Relaxed surfaces of Ba2AlB4O9Cl (P42nm)

Miller indices refer to the conventional cell with roughly a = 12.0 Å, c = 6.8 Å. A slab's termination, or an adsorbate's site, needn't be the most stable one. Unless it was free, the lattice is the bulk crystal's, which may come from another functional.

A (101) slab (8 Al, 32 B, 16 Ba, 8 Cl and 72 O atoms), relaxed in r2SCAN with the first 52 atoms held:
136
Lattice="12.1628 0 0 0 13.9272 0 0 0 27.2989" pbc="T T F"
O 8.468 0.678 11.5
O 9.777 7.642 11.5
O 10.754 1.421 11.648
O 7.49 8.384 11.648
O 2.53 5.947 11.683
O 3.551 12.911 11.683
B 9.314 1.795 11.765
B 8.931 8.759 11.765
O 0.84 1.901 11.977
O 5.242 8.865 11.977
B 11.716 2.137 12.334
Al 2.416 2.595 12.309
B 6.528 9.1 12.334
Al 3.665 9.558 12.309
O 3.596 1.282 12.379
Ba 6.298 2.424 12.421
O 2.485 8.246 12.379
Ba 11.947 9.388 12.421
O 9.632 4.52 12.479
O 8.612 11.483 12.479
Cl 6.081 5.504 12.565
Cl 0 12.467 12.565
O 9.052 2.26 13.135
O 9.192 9.223 13.135
O 11.345 3.024 13.314
O 6.899 9.987 13.314
B 9.893 3.411 13.474
B 8.351 10.375 13.474
O 2.386 3.474 13.825
O 3.695 10.438 13.825
Ba 8.7 6.553 14.002
Ba 9.544 13.516 14.002
Ba 3.463 6.175 14.213
Ba 2.619 13.139 14.213
O 4.673 3.21 14.535
O 1.409 10.173 14.535
O 9.677 3.905 14.801
O 8.567 10.868 14.801
B 3.232 3.113 14.914
B 2.849 10.077 14.914
O 6.921 3.237 15.116
O 11.323 10.201 15.116
O 2.963 1.716 15.368
O 3.119 8.68 15.368
Cl 0 0.193 15.528
B 5.634 3.418 15.504
Cl 6.081 7.156 15.528
B 0.447 10.381 15.504
Ba 0.216 3.34 15.794
Ba 5.865 10.304 15.794
Al 8.497 3.156 15.881
Al 9.747 10.12 15.881
O 2.197 0.358 8.029
O 3.884 7.322 8.029
Ba 8.71 2.607 8.333
Ba 9.534 9.57 8.333
O 4.615 0.252 8.527
Ba 3.253 2.73 8.499
O 1.467 7.216 8.527
Ba 2.829 9.693 8.499
O 9.74 0.554 8.931
B 2.924 6.899 8.942
O 8.504 7.517 8.931
B 3.157 13.862 8.942
O 6.945 0.351 9.134
O 11.3 7.315 9.134
Cl 6.059 3.798 9.175
Cl 0.022 10.762 9.175
O 2.955 5.42 9.373
O 3.126 12.383 9.373
B 5.611 0.346 9.478
B 0.47 7.309 9.478
Ba 0.145 0.022 9.798
Ba 5.937 6.986 9.798
Al 9.767 6.829 9.925
Al 8.477 13.792 9.925
O 9.553 5.086 10.12
O 8.691 12.05 10.12
O 2.923 0.741 10.185
O 3.159 7.705 10.185
B 2.763 5.034 10.688
B 3.318 11.997 10.688
O 5.25 0.505 10.812
O 9.033 2.93 10.827
O 0.832 7.468 10.812
O 9.212 9.894 10.827
O 2.833 3.685 10.962
O 3.249 10.649 10.962
B 9.423 4.227 11.159
B 8.821 11.191 11.159
B 3.812 0.41 11.266
B 2.269 7.374 11.266
O 8.938 1.487 16.038
O 2.888 4.134 16.006
O 9.307 8.45 16.038
O 3.193 11.098 16.006
B 3.303 1.246 16.64
B 2.778 8.21 16.64
O 9.063 6.256 16.699
O 9.182 13.22 16.699
O 5.376 3.682 16.822
O 2.886 6.859 16.835
O 0.705 10.646 16.822
O 3.195 13.823 16.835
B 8.821 0.582 17.026
B 9.423 7.546 17.026
O 8.499 4.062 17.369
O 10.848 4.784 17.45
Al 2.609 5.232 17.42
O 9.745 11.026 17.369
O 7.396 11.748 17.45
Al 3.472 12.196 17.42
B 4.199 3.415 17.549
B 1.883 10.379 17.549
O 3.749 2.107 17.609
B 9.406 5.089 17.628
O 2.333 9.07 17.609
B 8.838 12.053 17.628
O 0.964 5.051 17.856
O 5.117 12.014 17.856
B 11.859 5.349 18.211
B 6.386 12.313 18.211
O 8.278 0.856 18.27
Ba 6.532 5.764 18.313
O 9.966 7.82 18.27
Ba 11.713 12.728 18.313
O 3.833 4.436 18.396
O 2.248 11.399 18.396
Cl 0.058 1.707 18.522
Cl 6.023 8.67 18.522
O 9.224 5.691 19.014
B 10.214 6.642 18.955
O 9.021 12.655 19.014
B 8.03 13.605 18.955
O 11.53 6.278 19.18
O 6.714 13.241 19.18

A (100) slab (4 Al, 16 B, 8 Ba, 4 Cl and 36 O atoms), relaxed in r2SCAN with the first 27 atoms held:
68
Lattice="6.7848 0 0 0 12.1628 0 0 0 27.3938" pbc="T T F"
B 2.67 0.447 11.568
B 2.007 2.849 11.589
O 2.244 11.323 11.599
O 5.115 7.49 11.702
O 0.038 9.192 11.71
O 1.722 1.409 11.858
O 3.43 3.111 11.85
O 5.636 5.242 11.962
B 6.063 6.528 11.993
B 5.4 8.931 11.972
Ba 6.278 11.947 12.202
O 0.566 6.899 12.291
O 2.294 8.567 12.336
O 1.232 3.695 12.435
Al 6.264 3.665 12.405
B 0.894 8.351 12.551
O 5.115 9.2 13.412
O 5.636 3.222 13.981
O 0.566 8.612 14.004
B 6.063 8.909 14.374
Ba 2.886 2.619 14.605
Cl 1.12 0 14.821
Cl 4.512 0 14.821
Ba 2.886 9.544 15.037
B 6.063 3.254 15.268
O 0.566 3.551 15.639
O 5.636 8.941 15.661
O 4.192 9.461 7.826
O 2.053 2.525 7.962
Ba 6.471 3.399 8.604
Cl 4.656 5.976 8.645
Cl 1.303 6.155 8.622
B 3.239 9.439 8.61
B 2.605 2.701 9.135
Ba 6.293 8.41 9.098
O 3.946 2.505 9.543
O 2.308 9.428 9.501
O 1.745 3.178 10.19
B 4.278 2.28 10.967
O 4.613 9.752 11.099
O 5.685 2.49 11.216
Ba 2.909 5.725 11.208
Al 2.872 9.764 11.222
O 3.958 0.805 11.281
O 5.118 3.005 16.254
O 1.303 8.677 17.029
B 0.884 3.796 17.094
Al 6.372 8.507 17.206
O 2.298 3.514 17.296
O 0.635 5.243 17.386
Ba 6.389 0.256 17.624
B 5.455 3.271 17.729
B 6.133 5.64 17.699
O 5.747 6.944 17.716
O 3.506 9.162 17.708
O 0.067 2.953 17.924
O 5.171 4.695 17.994
Al 3.001 2.272 18.21
B 1.992 9.182 18.234
O 5.728 9.83 18.207
B 4.402 10.041 18.204
Ba 2.928 6.482 18.32
O 1.681 10.691 18.344
O 2.212 0.793 18.507
O 4.647 2.369 18.52
B 2.618 11.631 18.507
O 3.973 11.336 18.585
O 1.89 8.403 19.337

A (110) slab (8 Al, 32 B, 16 Ba, 8 Cl and 72 O atoms), relaxed in r2SCAN with the first 70 atoms held:
136
Lattice="6.7848 0 0 0 17.2008 0 0 0 32.9988" pbc="T T F"
O 5.115 7.391 12.088
O 5.115 9.81 12.088
O 2.244 1.428 12.674
Ba 6.278 2.295 12.688
Ba 6.278 14.905 12.688
O 2.244 15.773 12.674
O 0.566 7.389 12.922
O 0.566 9.812 12.922
Ba 2.886 5.999 12.994
B 6.063 6.917 12.974
B 6.063 10.284 12.974
Ba 2.886 11.202 12.994
B 2.67 2.316 13.606
B 2.67 14.885 13.606
O 5.636 5.985 13.861
O 5.636 11.216 13.861
O 3.958 2.367 14.078
O 1.722 3.201 14.08
O 1.722 13.999 14.08
O 3.958 14.834 14.078
B 4.287 3.21 15.289
O 5.686 3.515 15.289
B 2.007 4.029 15.289
O 3.43 4.399 15.289
O 1.232 5.226 15.289
Al 6.264 5.184 15.289
O 1.232 11.975 15.289
Al 6.264 12.017 15.289
O 3.43 12.802 15.289
B 2.007 13.172 15.289
O 5.686 13.686 15.289
B 4.287 13.991 15.289
O 3.958 2.367 16.5
O 1.722 3.201 16.498
O 1.722 13.999 16.498
O 3.958 14.834 16.5
O 5.636 5.985 16.717
O 5.636 11.216 16.717
B 2.67 2.316 16.973
B 2.67 14.885 16.973
Ba 2.886 5.999 17.585
B 6.063 6.917 17.605
B 6.063 10.284 17.605
Ba 2.886 11.202 17.585
O 0.566 7.389 17.657
O 0.566 9.812 17.657
O 2.244 1.428 17.905
Ba 6.278 2.295 17.891
Ba 6.278 14.905 17.891
O 2.244 15.773 17.905
O 5.115 7.391 18.491
B 0.894 8.6 18.499
O 5.115 9.81 18.491
Al 2.872 0 18.706
O 4.624 0 18.664
O 2.294 8.6 18.804
B 5.4 8.6 19.319
O 0.038 0 19.49
Cl 1.12 4.3 19.589
Cl 4.512 4.3 19.589
Cl 1.12 12.901 19.589
Cl 4.512 12.901 19.589
O 0.038 8.6 19.689
B 5.4 0 19.86
O 2.294 0 20.375
Al 2.872 8.6 20.473
O 4.624 8.6 20.515
B 0.894 0 20.68
O 5.115 1.209 20.688
O 5.115 15.992 20.688
O 3.435 5.261 8.139
O 3.435 11.94 8.139
O 5.961 3.097 8.504
O 5.961 14.104 8.504
B 2.799 6.218 8.618
B 2.799 10.983 8.618
O 0.687 1.248 9.002
B 6.238 1.902 9.048
B 6.238 15.299 9.048
O 0.687 15.953 9.002
Ba 3.069 2.482 9.089
O 2.169 7.205 9.12
O 2.169 9.996 9.12
Ba 3.069 14.719 9.089
Ba 6.023 5.629 9.163
Ba 6.023 11.571 9.163
B 0.956 0 9.823
O 5.22 1.228 9.764
O 5.22 15.973 9.764
O 4.529 8.6 10.046
Al 2.8 8.6 10.113
O 2.363 0 10.181
B 5.468 0 10.591
Cl 1.236 4.346 10.859
O 0.009 8.6 10.865
Cl 1.236 12.855 10.859
O 0.088 0 10.994
Cl 4.473 4.186 11.188
B 5.393 8.6 11.233
Cl 4.473 13.014 11.188
O 2.249 8.6 11.731
O 4.651 0 11.775
Al 2.896 0 11.886
B 0.841 8.6 12.073
Ba 6.321 6.34 21.403
O 2.123 7.274 21.362
O 2.123 9.927 21.362
Ba 6.321 10.861 21.403
O 0.563 1.189 21.525
O 0.563 16.012 21.525
Ba 2.898 2.499 21.648
Ba 2.898 14.702 21.648
B 6.037 1.56 21.679
B 6.037 15.641 21.679
O 0.994 4.005 22.453
B 2.43 6.655 22.53
B 2.43 10.546 22.53
O 0.994 13.196 22.453
O 5.591 2.241 22.766
O 3.768 6.433 22.824
O 3.768 10.768 22.824
O 5.591 14.959 22.766
B 4.033 5.198 23.421
O 1.468 6.149 23.35
O 1.468 11.052 23.35
B 4.033 12.002 23.421
Al 6.451 3.578 23.541
O 5.328 4.884 23.455
O 5.328 12.317 23.455
Al 6.451 13.623 23.541
O 3.045 4.329 23.735
B 1.604 4.663 23.665
B 1.604 12.537 23.665
O 3.045 12.871 23.735
O 0.84 4.098 24.734
O 0.84 13.103 24.734

A (301) slab (12 Al, 48 B, 24 Ba, 12 Cl and 108 O atoms), relaxed in r2SCAN with the first 72 atoms held:
204
Lattice="12.1628 0 0 0 23.7116 0 0 0 25.9993" pbc="T T F"
O 3.551 9.434 11.139
O 2.53 21.29 11.139
O 8.567 3.399 11.38
O 9.677 15.255 11.38
O 1.409 2.664 11.497
O 4.673 14.519 11.497
B 8.909 7.68 11.564
B 9.335 19.536 11.564
O 3.222 7.112 11.682
O 2.859 18.968 11.682
B 2.849 2.77 11.874
O 9.2 6.373 11.903
B 3.232 14.626 11.874
O 9.044 18.229 11.903
O 11.323 2.978 11.987
O 6.921 14.834 11.987
Cl 0 9.49 12.125
Cl 6.081 21.346 12.125
B 0.447 3.328 12.233
B 5.634 15.184 12.233
O 3.111 4.125 12.38
O 2.971 15.981 12.38
Ba 5.865 3.406 12.523
O 8.612 8.595 12.542
Ba 0.216 15.262 12.523
O 9.632 20.451 12.542
Al 9.747 3.29 12.69
Al 8.497 15.146 12.69
Ba 9.544 11.117 12.845
Ba 8.7 22.973 12.845
O 3.119 1.787 12.965
O 2.963 13.642 12.965
O 0.818 4.281 13.149
O 5.264 16.137 13.149
Ba 2.619 10.895 13.216
Ba 3.463 22.751 13.216
B 8.931 5.878 13.286
B 9.314 17.734 13.286
O 7.49 5.496 13.371
O 5.242 6.076 13.416
Al 3.665 6.843 13.357
O 10.754 17.352 13.371
O 0.84 17.932 13.416
Al 2.416 18.699 13.357
B 2.27 4.429 13.541
Ba 11.947 6.751 13.539
B 3.812 16.285 13.541
Ba 6.298 18.607 13.539
O 9.777 4.779 13.614
B 6.528 6.459 13.608
O 8.468 16.635 13.614
B 11.716 18.314 13.608
O 9.303 1.942 13.721
O 8.941 13.798 13.721
Cl 6.081 0.547 13.865
Cl 0 12.402 13.865
O 6.899 7.717 14.013
B 8.351 8.132 13.957
O 11.345 19.572 14.013
B 9.893 19.988 13.957
O 2.485 5.741 14.074
O 3.596 17.597 14.074
O 9.192 6.966 14.24
O 3.695 8.362 14.231
O 9.052 18.821 14.24
O 2.386 20.218 14.231
B 2.828 2.107 14.277
B 3.254 13.963 14.277
O 2.53 3.402 14.619
O 3.551 15.258 14.619
O 8.567 9.223 14.861
O 9.677 21.079 14.861
O 8.761 3.37 8.027
Cl 11.92 3.95 8.041
O 4.869 8.712 8.001
O 9.483 15.226 8.027
Cl 6.324 15.806 8.041
O 1.212 20.567 8.001
B 9.188 2.211 8.113
B 9.057 14.067 8.113
O 10.089 8.68 8.186
O 8.156 20.536 8.186
O 9.57 0.997 8.347
O 8.675 12.853 8.347
O 7.092 9.424 8.427
O 11.153 21.28 8.427
B 3.665 8.775 8.639
B 2.416 20.631 8.639
O 2.331 2.032 8.656
B 5.791 9.537 8.678
O 3.75 13.888 8.656
B 0.29 21.392 8.678
O 2.984 9.953 8.816
O 3.097 21.809 8.816
Ba 9.753 5.991 8.905
Ba 0.041 9.645 8.928
Ba 8.492 17.847 8.905
Ba 6.041 21.501 8.928
O 7.376 0.174 9.115
Al 8.72 9.295 9.062
O 10.868 12.03 9.115
Al 9.524 21.151 9.062
O 5.14 0.784 9.209
O 0.941 12.639 9.209
O 3.269 7.71 9.437
O 2.812 19.565 9.437
B 6.409 1.072 9.502
Ba 0.156 1.191 9.525
Ba 2.425 4.493 9.465
B 11.836 12.927 9.502
Ba 5.926 13.047 9.525
Ba 3.656 16.349 9.465
B 8.765 0.219 9.561
O 5.235 10.426 9.615
B 9.479 12.075 9.561
O 0.847 22.281 9.615
Al 3.486 1.254 9.657
Al 2.595 13.11 9.657
O 8.96 10.845 9.884
O 9.284 22.701 9.884
B 3.768 10.464 10.025
B 2.313 22.32 10.025
O 6.842 2.202 10.238
O 11.402 14.058 10.238
Cl 0.205 6.642 10.266
O 8.724 7.984 10.268
Cl 5.877 18.498 10.266
O 9.52 19.839 10.268
O 3.357 11.723 10.487
O 2.725 23.579 10.487
O 8.946 1.17 10.674
B 8.158 2.289 10.73
O 9.299 13.026 10.674
B 10.086 14.145 10.73
O 3.784 2.549 10.826
B 3.333 8.099 10.802
O 2.298 14.405 10.826
B 2.748 19.955 10.802
B 9.333 1.661 15.037
B 8.911 13.517 15.037
O 2.778 1.039 15.136
O 1.444 8.373 15.07
O 3.304 12.895 15.136
O 4.638 20.228 15.07
B 2.805 8.685 15.207
B 3.276 20.541 15.207
O 9.253 0.344 15.378
O 8.991 12.199 15.378
Cl 6.162 3.456 15.709
O 11.331 8.555 15.68
Cl 12.082 15.312 15.709
O 6.914 20.411 15.68
B 0.43 8.957 15.896
B 5.651 20.813 15.896
O 9.513 2.643 16.033
O 8.731 14.499 16.033
O 3.209 9.522 16.186
O 2.872 21.377 16.186
Al 9.663 8.994 16.277
Al 8.581 20.849 16.277
Ba 8.493 5.509 16.388
Ba 9.751 17.365 16.388
Ba 6.385 9.044 16.463
Ba 11.859 20.899 16.463
O 0.843 9.887 16.79
B 8.917 11.665 16.82
O 5.238 21.743 16.79
B 9.327 23.521 16.82
Al 2.578 0.89 16.944
Ba 3.381 4.511 16.902
Al 3.503 12.745 16.944
Ba 2.7 16.367 16.902
O 9.777 10.597 16.987
O 8.468 22.453 16.987
O 8.744 7.795 17.097
O 7.43 11.413 17.069
O 9.5 19.65 17.097
O 10.814 23.268 17.069
O 0.892 0.389 17.207
Ba 5.921 0.734 17.193
B 9.859 1.903 17.181
B 2.274 10.065 17.213
O 5.189 12.245 17.207
Ba 0.16 12.59 17.193
B 8.385 13.759 17.181
B 3.807 21.92 17.213
B 11.733 0.586 17.291
B 6.511 12.442 17.291
O 11.187 1.864 17.52
O 2.497 11.394 17.481
O 7.057 13.72 17.52
O 3.585 23.249 17.481
O 3.506 2.202 17.558
O 2.576 14.058 17.558
O 8.943 1.024 17.671
Cl 5.723 6.369 17.685
O 9.301 12.88 17.671
Cl 0.358 18.225 17.685
O 2.161 6.657 18.154
O 3.92 18.513 18.154
B 2.317 7.873 18.328
B 3.764 19.729 18.328
O 2.46 9.143 18.437
O 3.622 20.999 18.437

A (320) slab (16 Al, 64 B, 32 Ba, 16 Cl and 144 O atoms), relaxed in r2SCAN with the first 104 atoms held:
272
Lattice="6.7848 0 0 0 43.8536 0 0 0 29.2934" pbc="T T F"
O 0.566 26.024 12.145
O 3.43 38.047 12.136
B 6.063 26.497 12.188
Ba 2.886 27.401 12.348
Al 6.264 38.817 12.29
O 1.232 38.858 12.298
O 2.244 8.66 12.362
B 5.4 15.97 12.382
B 2.67 4.806 12.542
Ba 6.278 9.508 12.546
O 5.115 23.487 12.489
B 2.67 31.133 12.47
B 0.894 24.671 12.734
O 1.722 3.845 12.833
O 2.294 15.869 12.887
O 3.958 35.817 12.925
O 3.958 4.663 12.995
O 5.115 14.622 12.957
Cl 1.12 20.24 12.96
Cl 4.512 20.24 12.96
O 2.294 24.611 13.033
O 5.115 25.858 12.963
O 1.722 36.636 13.087
B 0.894 15.81 13.186
O 5.115 16.994 13.431
Ba 6.278 30.972 13.374
B 2.67 35.674 13.378
B 2.67 9.348 13.45
B 5.4 24.51 13.538
O 1.232 1.622 13.622
Al 6.264 1.664 13.63
Ba 2.886 13.079 13.572
O 2.244 31.82 13.558
B 6.063 13.983 13.732
O 3.43 2.433 13.784
O 0.566 14.457 13.775
O 5.636 39.322 13.847
B 2.007 2.796 13.857
O 3.958 9.306 13.923
O 0.038 24.437 13.901
O 5.686 3.3 13.957
B 4.287 3.599 14.017
O 1.722 10.123 14.089
O 2.244 34.621 14.118
O 0.566 16.832 14.25
Ba 6.278 35.474 14.274
O 5.636 12.895 14.42
B 6.063 17.285 14.393
Ba 2.886 18.181 14.593
Cl 1.12 28.674 14.647
Cl 4.512 28.674 14.647
Al 2.872 33.063 14.624
O 4.624 33.072 14.582
Al 2.872 24.284 14.67
O 4.624 24.275 14.711
Ba 2.886 39.166 14.701
O 5.636 0.598 14.873
B 6.063 40.062 14.901
Ba 6.278 21.873 15.019
O 0.566 40.515 15.044
O 1.722 3.37 15.204
O 2.244 22.726 15.175
B 4.287 9.894 15.276
O 5.686 10.193 15.336
O 3.958 4.188 15.37
B 2.007 10.698 15.437
O 5.636 18.025 15.446
O 0.038 32.91 15.393
O 3.43 11.061 15.509
O 0.566 42.89 15.519
B 6.063 43.364 15.561
Ba 2.886 0.414 15.721
Al 6.264 11.83 15.663
O 1.232 11.871 15.672
O 2.244 25.527 15.735
B 2.67 4.146 15.843
B 5.4 32.837 15.756
B 2.67 21.673 15.915
Ba 6.278 26.375 15.919
O 5.115 40.353 15.862
B 0.894 41.537 16.107
O 1.722 20.711 16.207
O 3.958 8.83 16.299
O 5.115 31.489 16.33
O 2.294 32.736 16.26
Cl 1.12 37.107 16.333
Cl 4.512 37.107 16.333
O 5.115 42.725 16.336
O 3.958 21.53 16.368
O 2.294 41.478 16.407
O 1.722 9.649 16.46
B 0.894 32.676 16.559
Ba 6.278 3.986 16.747
B 2.67 8.687 16.752
B 2.67 26.214 16.823
O 5.115 33.86 16.805
O 2.244 4.833 16.932
Ba 2.886 29.946 16.946
B 5.4 41.377 16.911
O 1.232 18.489 16.995
Al 6.264 18.53 17.003
B 6.063 30.85 17.106
O 0.566 31.324 17.148
O 3.43 19.3 17.157
O 4.391 6.394 6.85
B 5.613 6.467 7.125
O 0.05 6.553 7.419
Ba 2.297 5.41 7.952
Cl 4.319 38.371 8.01
Ba 6.223 31.072 8.219
O 5.701 11.057 8.321
O 2.423 32.643 8.324
O 1.584 13.411 8.431
O 5.022 34.282 8.354
O 3.408 21.007 8.464
O 5.993 28.8 8.526
Ba 3.019 11.309 8.636
Al 3.399 34.038 8.634
B 6.039 9.885 8.744
O 5.647 20.307 8.684
O 1.25 21.905 8.748
O 0.589 9.363 8.81
B 4.332 20.053 8.836
B 2.1 20.867 8.856
O 3.857 13.761 8.988
O 0.411 42.983 8.956
B 2.548 14.105 9.102
B 2.738 31.559 9.133
Ba 6.218 36.252 9.137
Al 6.404 21.745 9.188
O 2.33 35.331 9.185
O 5.05 8.972 9.281
Cl 0.917 3.125 9.398
O 1.799 30.61 9.373
B 5.925 42.935 9.381
B 0.907 8.232 9.507
O 3.94 18.903 9.477
O 1.709 19.726 9.53
Cl 4.29 3.914 9.552
O 2.162 7.75 9.636
O 5.319 41.703 9.636
O 3.988 31.535 9.7
Ba 6.234 13.727 9.762
B 2.624 18.722 9.928
O 5.343 0.201 9.991
O 2.12 15.078 10.035
B 5.365 7.958 10.129
B 2.702 36.245 10.133
Ba 3.032 40.192 10.124
Al 6.306 28.629 10.194
B 1.154 42.712 10.247
O 2.52 42.742 10.232
O 6.707 7.597 10.284
O 5.579 22.561 10.399
O 1.251 28.514 10.543
B 2.054 29.664 10.531
B 6.155 40.943 10.471
O 3.47 29.353 10.618
O 3.99 36.262 10.603
O 2.216 17.751 10.699
O 1.748 37.088 10.677
O 0.634 41.352 10.73
O 5.722 30.233 10.828
B 4.324 30.497 10.801
Ba 2.948 1.249 11.015
O 4.546 7.394 11.035
B 6.171 0.536 11.075
Ba 6.273 18.349 11.092
O 5.589 39.858 11.051
Al 2.839 16.103 11.209
O 4.594 16.263 11.229
O 0.583 43.777 11.24
Al 2.808 7.42 11.266
Cl 1.154 11.718 11.318
Cl 4.471 11.534 11.416
O 5.608 27.464 11.38
B 6.042 23.254 11.523
Ba 6.287 4.678 11.608
O 0.552 23.619 11.632
Ba 2.89 22.491 11.683
O 2.236 5.869 11.797
O 1.707 30.477 11.782
B 4.3 36.887 11.914
O 5.646 1.397 11.996
O 0.033 16.049 12.021
O 5.696 37.174 12.026
B 2.013 37.697 12.03
O 3.977 31.189 12.092
B 2.021 19.668 17.248
O 5.717 20.185 17.208
O 3.979 26.159 17.199
O 5.597 12.084 17.284
O 0.033 41.297 17.272
B 4.324 20.443 17.368
O 2.236 7.626 17.498
O 1.708 26.859 17.522
Ba 2.89 34.856 17.609
Ba 6.278 8.833 17.691
O 0.552 33.728 17.661
B 6.042 34.093 17.77
Cl 4.471 1.958 17.875
O 5.61 29.878 17.911
Cl 1.155 1.775 17.975
Al 2.806 6.074 18.028
O 0.521 13.564 18.012
O 4.594 41.083 18.064
Al 2.839 41.245 18.085
B 6.098 12.981 18.181
Ba 6.273 38.999 18.203
O 4.544 6.099 18.262
Ba 2.887 12.278 18.253
O 5.513 17.583 18.286
O 0.486 15.99 18.465
B 4.326 26.841 18.49
O 5.722 27.104 18.474
O 1.784 20.365 18.558
O 2.216 39.597 18.594
O 4.075 21.011 18.725
O 3.473 27.982 18.684
B 6.052 16.469 18.833
B 2.055 27.677 18.768
O 1.252 28.827 18.751
O 5.579 34.786 18.894
O 6.706 5.893 19.009
B 1.051 14.656 18.97
O 2.421 14.664 18.981
B 2.766 21.157 19.112
Al 6.305 28.714 19.098
B 5.364 5.534 19.166
O 5.249 13.379 19.226
Ba 2.805 17.175 19.189
O 2.12 42.27 19.259
B 2.624 38.625 19.365
Ba 6.234 43.625 19.536
O 3.981 25.786 19.59
O 2.161 5.742 19.658
Cl 4.259 9.614 19.719
O 5.23 15.722 19.7
B 0.906 5.26 19.787
O 1.71 37.621 19.763
O 3.94 38.445 19.817
Cl 0.889 10.388 19.907
B 5.838 14.477 19.877
O 1.801 26.74 19.937
O 5.05 4.518 20.012
O 2.414 22.122 20.017
Ba 6.435 21.176 20.084
Al 6.404 35.602 20.105
B 2.74 25.797 20.187
B 2.549 43.243 20.192
O 0.331 14.396 20.274
O 3.858 43.586 20.306
B 2.1 36.481 20.437
B 6.04 3.606 20.548
O 0.589 4.129 20.485
O 1.25 35.442 20.544
B 4.331 37.295 20.457
Al 3.486 23.394 20.626
O 5.647 37.04 20.609
Ba 3.02 2.187 20.657
O 5.991 28.552 20.767
O 3.408 36.341 20.829
O 1.585 0.084 20.865
O 5.093 23.091 20.941
O 5.703 2.432 20.968
O 2.455 24.732 21.029
Ba 6.226 26.284 21.092
Cl 0.849 18.56 21.158
Ba 2.291 8.101 21.329
O 0.047 6.95 21.863
B 5.609 7.039 22.155
O 4.387 7.116 22.427
